Relaxed structures from a DFT study of Ga on Si's site at the Frank partial of interstitial type in Si (Fd-3m)

They can include metastable forms and reference structures, such as a clean host or a free molecule. Learned potentials proposed many of the starting structures, and made any amorphous part.

The defect in the dipole's cell (GaSi623, charge +1), relaxed in r2SCAN:
624
Lattice="20.0514 -20.3168 -0.0005 20.2121 20.3168 -0.0013 0 0 15.3992" pbc="T T T"
Si 25.361 -12.386 0.023
Si 18.648 -9.757 0.018
Si 14.119 -9.16 0.003
Si 20.895 -9.008 0.04
Si 14.137 -6.77 0.042
Si 25.568 6.777 0.04
Si 18.798 9.018 0.039
Si 25.579 9.17 0.002
Si 21.047 9.767 0.017
Si 14.333 12.4 0.022
Si 25.373 -10.041 0.06
Si 27.66 -9.513 0.103
Si 27.653 -7.128 0.119
Si 20.918 -6.659 0.08
Si 29.923 -6.55 0.131
Si 23.195 -5.972 0.101
Si 16.369 -5.896 0.067
Si 23.237 -3.6 0.14
Si 16.383 -3.516 0.118
Si 11.8 -2.816 0.12
Si 18.66 -2.736 0.129
Si 21.041 2.752 0.128
Ga 27.897 2.807 0.115
Si 23.322 3.526 0.116
Si 16.451 3.603 0.14
Si 23.331 5.907 0.066
Si 16.495 5.979 0.101
Si 9.774 6.563 0.132
Si 18.774 6.667 0.079
Si 12.042 7.142 0.12
Si 12.036 9.526 0.103
Si 14.323 10.055 0.06
Si 29.933 -4.15 0.177
Si 25.517 -2.891 0.167
Si 18.711 -0.364 0.192
Si 20.986 0.379 0.192
Si 14.165 2.895 0.168
Si 9.758 4.163 0.178
Si 25.524 -0.481 0.282
Si 14.175 0.473 0.279
Si 11.915 -0.297 0.424
Si 27.776 0.281 0.435
Si 8.301 -1.345 1.47
Si 31.369 1.373 1.466
Si 6.014 -1.138 1.595
Si 33.723 -1.107 1.647
Si 33.655 1.16 1.6
Si 35.833 -1.944 1.735
Si 5.958 1.126 1.662
Si 3.849 1.96 1.739
Si 37.81 1.982 1.73
Si 22.084 18.349 1.729
Si 19.936 19.16 1.746
Si 19.746 -19.144 1.751
Si 17.564 -15.992 1.834
Si 6.383 -4.772 1.839
Si 8.502 -3.642 1.838
Si 31.196 3.678 1.818
Si 33.317 4.786 1.841
Si 22.129 16.007 1.833
Si 24.119 -16.055 1.871
Si 19.759 -15.2 1.854
Si 13.086 -13.203 1.866
Si 26.442 -13.245 1.947
Si 19.754 -12.868 1.898
Si 15.266 -12.229 1.887
Si 21.989 -12.14 1.921
Si 15.275 -9.872 1.925
Si 10.806 -9.579 1.889
Si 17.502 -9.015 1.947
Si 10.857 -7.198 1.888
Si 33.326 -4.728 1.898
Si 35.625 -4.247 1.868
Si 6.365 4.744 1.901
Si 28.834 7.203 1.877
Si 22.194 9.026 1.945
Si 28.885 9.585 1.89
Si 24.422 9.885 1.922
Si 17.704 12.152 1.919
Si 24.428 12.242 1.885
Si 19.94 12.881 1.895
Si 26.611 13.217 1.864
Si 13.253 13.26 1.946
Si 19.934 15.212 1.852
Si 28.739 -10.434 2.031
Si 22.009 -9.805 1.962
Si 24.285 -9.178 1.987
Si 30.998 -7.489 2.041
Si 24.304 -6.815 2.022
Si 17.519 -6.654 1.989
Si 26.586 -6.198 2.048
Si 12.977 -6.034 1.97
Si 19.78 -5.879 2.008
Si 12.968 -3.597 2.035
Si 19.812 -3.515 2.05
Si 15.227 -2.736 2.05
Si 19.883 3.527 2.048
Si 26.712 3.608 2.05
Si 19.916 5.891 2.007
Si 26.711 6.036 1.98
Si 13.107 6.208 2.048
Si 22.179 6.665 1.986
Si 15.389 6.826 2.022
Si 8.697 7.5 2.042
Si 15.409 9.19 1.987
Si 17.686 9.816 1.961
Si 10.957 10.446 2.031
Si 26.619 -3.792 2.082
Si 28.902 -3.157 2.146
Si 22.099 -2.784 2.067
Si 22.127 -0.407 2.124
Si 17.57 0.422 2.124
Si 17.595 2.799 2.067
Si 24.466 2.756 2.064
Si 10.792 3.156 2.137
Si 13.071 3.8 2.083
Si 15.304 -0.34 2.176
Si 24.392 0.356 2.171
Si 28.801 -0.733 2.415
Si 10.879 0.717 2.423
Si 8.828 -0.075 3.333
Si 30.847 0.09 3.323
Si 5.035 -1.928 3.542
Si 34.646 1.943 3.542
Si 32.524 -1.575 3.568
Si 2.879 -1.158 3.644
Si 36.801 1.175 3.646
Si 7.159 1.595 3.58
Si 20.761 -18.339 3.679
Si 36.836 -1.141 3.658
Si 2.848 1.158 3.664
Si 18.923 18.352 3.675
Si 20.833 -15.996 3.774
Si 23.051 -15.257 3.799
Si 16.475 -15.226 3.768
Si 16.433 -12.904 3.808
Si 23.079 -12.942 3.843
Si 18.645 -12.095 3.827
Si 11.956 -10.233 3.816
Si 9.707 -6.545 3.802
Si 5.18 -4.219 3.753
Si 9.729 -4.152 3.787
Si 32.25 -3.867 3.819
Si 7.443 3.884 3.821
Si 29.96 4.165 3.77
Si 34.52 4.237 3.754
Si 29.984 6.558 3.796
Si 32.12 7.717 3.792
Si 27.738 10.246 3.814
Si 21.05 12.108 3.824
Si 27.785 12.612 3.794
Si 23.262 12.918 3.805
Si 16.615 12.956 3.841
Si 23.223 15.24 3.764
Si 16.641 15.271 3.796
Si 18.859 16.01 3.772
Si 25.361 -12.386 3.873
Si 25.373 -10.041 3.91
Si 18.649 -9.755 3.869
Si 14.116 -9.165 3.853
Si 20.898 -9.005 3.89
Si 14.135 -6.773 3.892
Si 20.921 -6.654 3.929
Si 16.368 -5.898 3.917
Si 23.327 5.91 3.917
Si 18.774 6.667 3.928
Si 25.559 6.796 3.889
Si 18.798 9.018 3.889
Si 25.574 9.184 3.856
Si 21.046 9.768 3.866
Si 14.323 10.055 3.909
Si 14.333 12.4 3.872
Si 27.66 -9.514 3.953
Si 27.653 -7.129 3.969
Si 29.923 -6.556 3.984
Si 23.2 -5.966 3.95
Si 29.935 -4.159 4.032
Si 23.242 -3.59 3.99
Si 16.381 -3.518 3.968
Si 25.529 -2.88 4.016
Si 11.799 -2.816 3.97
Si 18.658 -2.737 3.979
Si 18.709 -0.365 4.042
Si 20.983 0.379 4.041
Si 21.026 2.751 3.984
Si 27.876 2.839 3.971
Si 14.164 2.895 4.018
Si 23.299 3.527 3.969
Si 16.451 3.603 3.99
Si 9.758 4.163 4.028
Si 16.494 5.979 3.95
Si 9.775 6.563 3.982
Si 12.042 7.142 3.97
Si 12.036 9.526 3.953
Si 25.517 -0.459 4.124
Si 14.175 0.473 4.129
Si 11.915 -0.296 4.274
Si 27.779 0.311 4.266
Si 8.301 -1.344 5.32
Si 31.377 1.357 5.313
Si 6.014 -1.138 5.445
Si 33.664 1.156 5.446
Si 33.726 -1.11 5.496
Si 5.958 1.126 5.511
Si 19.747 -19.144 5.601
Si 35.836 -1.945 5.584
Si 3.849 1.96 5.589
Si 37.811 1.982 5.58
Si 22.084 18.35 5.579
Si 19.935 19.16 5.596
Si 24.12 -16.055 5.72
Si 17.567 -15.992 5.686
Si 19.762 -15.199 5.705
Si 13.081 -13.204 5.715
Si 19.756 -12.868 5.747
Si 15.264 -12.23 5.736
Si 10.807 -9.579 5.739
Si 10.857 -7.197 5.738
Si 6.383 -4.771 5.689
Si 33.327 -4.729 5.748
Si 35.625 -4.248 5.718
Si 8.502 -3.641 5.688
Si 31.184 3.658 5.676
Si 33.307 4.784 5.682
Si 28.835 7.209 5.731
Si 28.885 9.59 5.739
Si 24.426 12.247 5.737
Si 19.939 12.881 5.745
Si 26.611 13.219 5.714
Si 19.934 15.213 5.702
Si 22.129 16.008 5.682
Si 26.442 -13.245 5.797
Si 21.99 -12.139 5.771
Si 15.274 -9.873 5.775
Si 22.01 -9.803 5.812
Si 24.286 -9.176 5.837
Si 17.501 -9.016 5.796
Si 17.519 -6.654 5.838
Si 12.977 -6.034 5.82
Si 6.366 4.744 5.75
Si 26.713 6.047 5.817
Si 22.176 6.667 5.836
Si 22.192 9.029 5.796
Si 15.409 9.19 5.836
Si 17.685 9.817 5.81
Si 24.418 9.892 5.775
Si 17.704 12.152 5.768
Si 13.253 13.26 5.796
Si 28.739 -10.434 5.882
Si 30.999 -7.49 5.893
Si 24.306 -6.813 5.872
Si 26.588 -6.194 5.897
Si 19.78 -5.878 5.858
Si 26.621 -3.786 5.932
Si 12.967 -3.597 5.885
Si 19.812 -3.515 5.899
Si 22.1 -2.784 5.917
Si 15.226 -2.737 5.9
Si 17.589 2.798 5.92
Si 24.465 2.752 5.897
Si 19.874 3.528 5.902
Si 26.728 3.607 5.887
Si 13.07 3.8 5.933
Si 19.913 5.892 5.858
Si 13.107 6.208 5.898
Si 15.388 6.826 5.872
Si 8.697 7.5 5.893
Si 10.958 10.445 5.883
Si 28.901 -3.142 5.986
Si 22.124 -0.407 5.973
Si 15.303 -0.341 6.027
Si 17.568 0.422 5.974
Si 24.39 0.355 6.023
Si 10.791 3.156 5.987
Si 28.806 -0.702 6.268
Si 10.879 0.717 6.273
Si 8.828 -0.074 7.183
Si 30.855 0.092 7.182
Si 5.035 -1.927 7.392
Si 32.528 -1.576 7.418
Si 7.158 1.595 7.431
Si 34.646 1.941 7.393
Si 20.761 -18.339 7.53
Si 2.879 -1.158 7.495
Si 36.836 -1.141 7.508
Si 2.848 1.157 7.515
Si 36.802 1.175 7.495
Si 18.923 18.353 7.526
Si 20.838 -15.996 7.623
Si 23.054 -15.257 7.648
Si 16.468 -15.227 7.613
Si 5.18 -4.218 7.603
Si 9.729 -4.153 7.637
Si 29.963 4.165 7.63
Si 34.509 4.234 7.599
Si 29.984 6.559 7.649
Si 32.12 7.717 7.643
Si 27.784 12.612 7.644
Si 23.222 15.244 7.614
Si 16.642 15.27 7.646
Si 18.86 16.01 7.622
Si 16.432 -12.905 7.657
Si 23.08 -12.942 7.692
Si 25.361 -12.385 7.723
Si 18.644 -12.096 7.676
Si 11.955 -10.233 7.666
Si 18.649 -9.755 7.718
Si 14.116 -9.166 7.702
Si 20.898 -9.005 7.74
Si 14.135 -6.773 7.742
Si 9.707 -6.545 7.652
Si 32.25 -3.866 7.669
Si 7.443 3.883 7.672
Si 25.56 6.787 7.739
Si 18.796 9.019 7.739
Si 25.576 9.18 7.701
Si 21.044 9.769 7.717
Si 27.738 10.246 7.664
Si 21.049 12.109 7.674
Si 14.334 12.4 7.722
Si 23.26 12.923 7.656
Si 16.615 12.955 7.691
Si 25.374 -10.04 7.76
Si 27.661 -9.512 7.803
Si 27.654 -7.127 7.819
Si 20.922 -6.654 7.779
Si 29.922 -6.548 7.831
Si 23.201 -5.965 7.8
Si 16.368 -5.898 7.767
Si 23.243 -3.589 7.84
Si 16.381 -3.518 7.818
Si 11.799 -2.816 7.819
Si 18.659 -2.737 7.828
Si 21.032 2.751 7.827
Si 27.889 2.833 7.816
Si 23.312 3.529 7.816
Si 16.445 3.604 7.84
Si 23.326 5.911 7.765
Si 16.493 5.98 7.8
Si 9.775 6.563 7.832
Si 18.772 6.668 7.779
Si 12.042 7.141 7.82
Si 12.036 9.524 7.803
Si 14.323 10.055 7.76
Si 29.934 -4.146 7.878
Si 25.53 -2.879 7.867
Si 18.709 -0.365 7.891
Si 20.984 0.379 7.891
Si 14.161 2.894 7.868
Si 9.758 4.162 7.878
Si 25.515 -0.457 7.978
Si 14.174 0.473 7.979
Si 11.914 -0.297 8.124
Si 27.776 0.312 8.124
Si 8.3 -1.344 9.169
Si 31.38 1.361 9.17
Si 6.013 -1.138 9.295
Si 33.726 -1.109 9.349
Si 33.667 1.156 9.299
Si 35.835 -1.945 9.435
Si 5.958 1.126 9.362
Si 3.849 1.96 9.439
Si 37.81 1.982 9.431
Si 22.084 18.35 9.43
Si 19.935 19.16 9.446
Si 19.746 -19.144 9.451
Si 17.569 -15.992 9.529
Si 6.383 -4.771 9.538
Si 8.502 -3.641 9.538
Si 31.186 3.66 9.537
Si 33.308 4.785 9.533
Si 22.129 16.008 9.534
Si 24.12 -16.055 9.571
Si 19.762 -15.199 9.551
Si 13.082 -13.204 9.566
Si 26.442 -13.245 9.647
Si 19.756 -12.868 9.596
Si 15.265 -12.23 9.585
Si 21.991 -12.138 9.62
Si 15.274 -9.872 9.625
Si 10.807 -9.578 9.589
Si 17.502 -9.015 9.646
Si 10.857 -7.197 9.587
Si 33.327 -4.728 9.598
Si 35.625 -4.248 9.567
Si 6.365 4.744 9.6
Si 28.836 7.208 9.585
Si 22.192 9.028 9.644
Si 28.885 9.59 9.589
Si 24.418 9.891 9.62
Si 17.704 12.152 9.619
Si 24.426 12.247 9.583
Si 19.939 12.881 9.596
Si 26.61 13.219 9.563
Si 13.253 13.26 9.645
Si 19.934 15.213 9.552
Si 28.739 -10.434 9.731
Si 22.011 -9.803 9.661
Si 24.287 -9.175 9.686
Si 30.998 -7.489 9.739
Si 24.307 -6.812 9.722
Si 17.519 -6.654 9.688
Si 26.588 -6.193 9.747
Si 12.977 -6.034 9.67
Si 19.78 -5.878 9.707
Si 12.967 -3.597 9.735
Si 19.812 -3.515 9.749
Si 15.226 -2.737 9.75
Si 24.465 2.752 9.749
Si 19.874 3.528 9.746
Si 26.729 3.609 9.725
Si 19.913 5.892 9.706
Si 26.713 6.048 9.669
Si 13.107 6.207 9.748
Si 22.176 6.666 9.687
Si 15.388 6.826 9.722
Si 8.697 7.5 9.742
Si 15.409 9.19 9.687
Si 17.685 9.817 9.661
Si 10.957 10.446 9.73
Si 26.622 -3.785 9.784
Si 28.902 -3.139 9.837
Si 22.1 -2.783 9.768
Si 22.123 -0.407 9.824
Si 17.569 0.422 9.824
Si 17.589 2.798 9.765
Si 10.791 3.156 9.837
Si 13.07 3.8 9.784
Si 15.303 -0.341 9.876
Si 24.389 0.355 9.877
Si 28.805 -0.7 10.128
Si 10.878 0.717 10.123
Si 8.828 -0.075 11.033
Si 30.854 0.099 11.039
Si 5.035 -1.928 11.242
Si 34.646 1.943 11.246
Si 32.524 -1.574 11.27
Si 2.879 -1.158 11.345
Si 36.801 1.174 11.346
Si 7.159 1.595 11.28
Si 20.76 -18.339 11.379
Si 36.836 -1.142 11.359
Si 2.847 1.158 11.364
Si 34.524 4.238 11.443
Si 18.923 18.352 11.376
Si 20.833 -15.996 11.473
Si 23.051 -15.257 11.498
Si 16.478 -15.225 11.458
Si 16.434 -12.903 11.506
Si 23.079 -12.942 11.542
Si 18.646 -12.095 11.525
Si 11.956 -10.232 11.516
Si 9.707 -6.545 11.501
Si 5.181 -4.219 11.454
Si 9.729 -4.152 11.486
Si 32.25 -3.866 11.518
Si 7.443 3.883 11.522
Si 29.963 4.165 11.488
Si 29.985 6.559 11.502
Si 32.12 7.718 11.493
Si 25.574 9.184 11.546
Si 27.737 10.247 11.514
Si 21.05 12.108 11.524
Si 27.785 12.613 11.493
Si 23.262 12.918 11.506
Si 16.615 12.956 11.541
Si 23.223 15.24 11.465
Si 16.641 15.271 11.496
Si 18.859 16.01 11.472
Si 25.36 -12.386 11.572
Si 25.373 -10.041 11.609
Si 18.65 -9.754 11.567
Si 14.116 -9.165 11.552
Si 20.898 -9.005 11.589
Si 14.135 -6.773 11.592
Si 20.922 -6.654 11.629
Si 16.368 -5.898 11.616
Si 23.327 5.91 11.615
Si 18.774 6.667 11.629
Si 25.559 6.796 11.589
Si 18.798 9.018 11.589
Si 21.046 9.768 11.567
Si 14.322 10.055 11.609
Si 14.333 12.4 11.572
Si 27.66 -9.513 11.652
Si 27.653 -7.129 11.668
Si 29.923 -6.553 11.677
Si 23.201 -5.965 11.65
Si 29.934 -4.155 11.725
Si 23.244 -3.589 11.691
Si 16.381 -3.518 11.667
Si 25.53 -2.879 11.719
Si 11.8 -2.816 11.669
Si 18.659 -2.737 11.678
Si 18.71 -0.365 11.741
Si 20.984 0.379 11.743
Si 21.026 2.751 11.672
Si 27.877 2.842 11.662
Si 14.164 2.895 11.718
Si 23.299 3.527 11.664
Si 16.451 3.603 11.69
Si 9.758 4.163 11.728
Si 16.494 5.979 11.65
Si 9.774 6.563 11.682
Si 12.042 7.142 11.669
Si 12.036 9.526 11.652
Si 25.515 -0.457 11.831
Si 14.175 0.473 11.829
Si 11.915 -0.296 11.974
Si 27.773 0.315 11.983
Si 8.301 -1.345 13.02
Si 31.374 1.373 13.028
Si 6.014 -1.138 13.145
Si 33.66 1.159 13.15
Si 33.724 -1.107 13.199
Si 5.958 1.126 13.211
Si 19.745 -19.144 13.301
Si 35.833 -1.944 13.285
Si 3.849 1.96 13.289
Si 37.809 1.982 13.281
Si 22.084 18.349 13.28
Si 19.935 19.16 13.296
Si 24.119 -16.055 13.42
Si 17.564 -15.992 13.383
Si 19.759 -15.2 13.403
Si 13.088 -13.2 13.415
Si 19.755 -12.868 13.447
Si 15.268 -12.227 13.434
Si 10.806 -9.578 13.439
Si 10.857 -7.197 13.437
Si 6.383 -4.772 13.389
Si 33.326 -4.728 13.448
Si 35.624 -4.248 13.417
Si 8.502 -3.642 13.388
Si 31.208 3.68 13.389
Si 33.324 4.79 13.371
Si 28.834 7.206 13.437
Si 28.885 9.587 13.438
Si 24.428 12.242 13.436
Si 19.94 12.881 13.445
Si 26.611 13.217 13.414
Si 19.934 15.212 13.402
Si 22.129 16.007 13.383
Si 26.442 -13.245 13.497
Si 21.989 -12.14 13.469
Si 15.276 -9.871 13.474
Si 22.009 -9.804 13.511
Si 24.285 -9.177 13.536
Si 17.503 -9.014 13.495
Si 17.519 -6.653 13.538
Si 12.978 -6.033 13.52
Si 6.365 4.744 13.45
Si 26.711 6.039 13.506
Si 22.179 6.665 13.538
Si 22.194 9.027 13.495
Si 15.409 9.19 13.536
Si 17.685 9.816 13.511
Si 24.422 9.885 13.474
Si 17.704 12.152 13.469
Si 13.252 13.26 13.495
Si 28.739 -10.434 13.581
Si 30.998 -7.488 13.59
Si 24.305 -6.814 13.572
Si 26.587 -6.195 13.596
Si 19.78 -5.878 13.557
Si 26.623 -3.789 13.633
Si 12.968 -3.597 13.585
Si 19.813 -3.515 13.599
Si 22.099 -2.784 13.618
Si 15.227 -2.736 13.6
Si 17.595 2.799 13.618
Si 24.467 2.757 13.583
Si 19.882 3.527 13.599
Si 26.715 3.614 13.563
Si 13.071 3.8 13.633
Si 19.916 5.891 13.557
Si 13.107 6.208 13.597
Si 15.389 6.826 13.572
Si 8.697 7.5 13.592
Si 10.957 10.447 13.581
Si 28.907 -3.148 13.679
Si 22.13 -0.406 13.674
Si 15.304 -0.34 13.726
Si 17.57 0.422 13.674
Si 24.395 0.357 13.733
Si 10.792 3.156 13.687
Si 28.796 -0.724 13.982
Si 10.879 0.717 13.973
Si 8.828 -0.075 14.882
Si 30.841 0.096 14.884
Si 5.035 -1.927 15.092
Si 32.519 -1.571 15.118
Si 7.159 1.595 15.13
Si 34.643 1.943 15.096
Si 20.761 -18.339 15.229
Si 2.88 -1.158 15.194
Si 36.835 -1.141 15.208
Si 2.847 1.158 15.214
Si 36.799 1.175 15.196
Si 18.922 18.353 15.226
Si 20.834 -15.996 15.324
Si 23.051 -15.257 15.348
Si 16.468 -15.227 15.313
Si 5.18 -4.219 15.303
Si 9.729 -4.153 15.337
Si 29.974 4.195 15.319
Si 34.511 4.237 15.299
Si 30.008 6.565 15.347
Si 32.126 7.731 15.342
Si 27.785 12.61 15.344
Si 23.223 15.241 15.314
Si 16.641 15.271 15.346
Si 18.859 16.01 15.322
Si 16.431 -12.905 15.357
Si 23.079 -12.942 15.392
Si 18.643 -12.097 15.375
Si 11.962 -10.225 15.366
Si 9.707 -6.546 15.352
Si 32.25 -3.864 15.369
Si 7.443 3.884 15.371
Si 27.738 10.243 15.364
Si 21.05 12.108 15.374
Si 23.262 12.919 15.355
Si 16.615 12.956 15.391
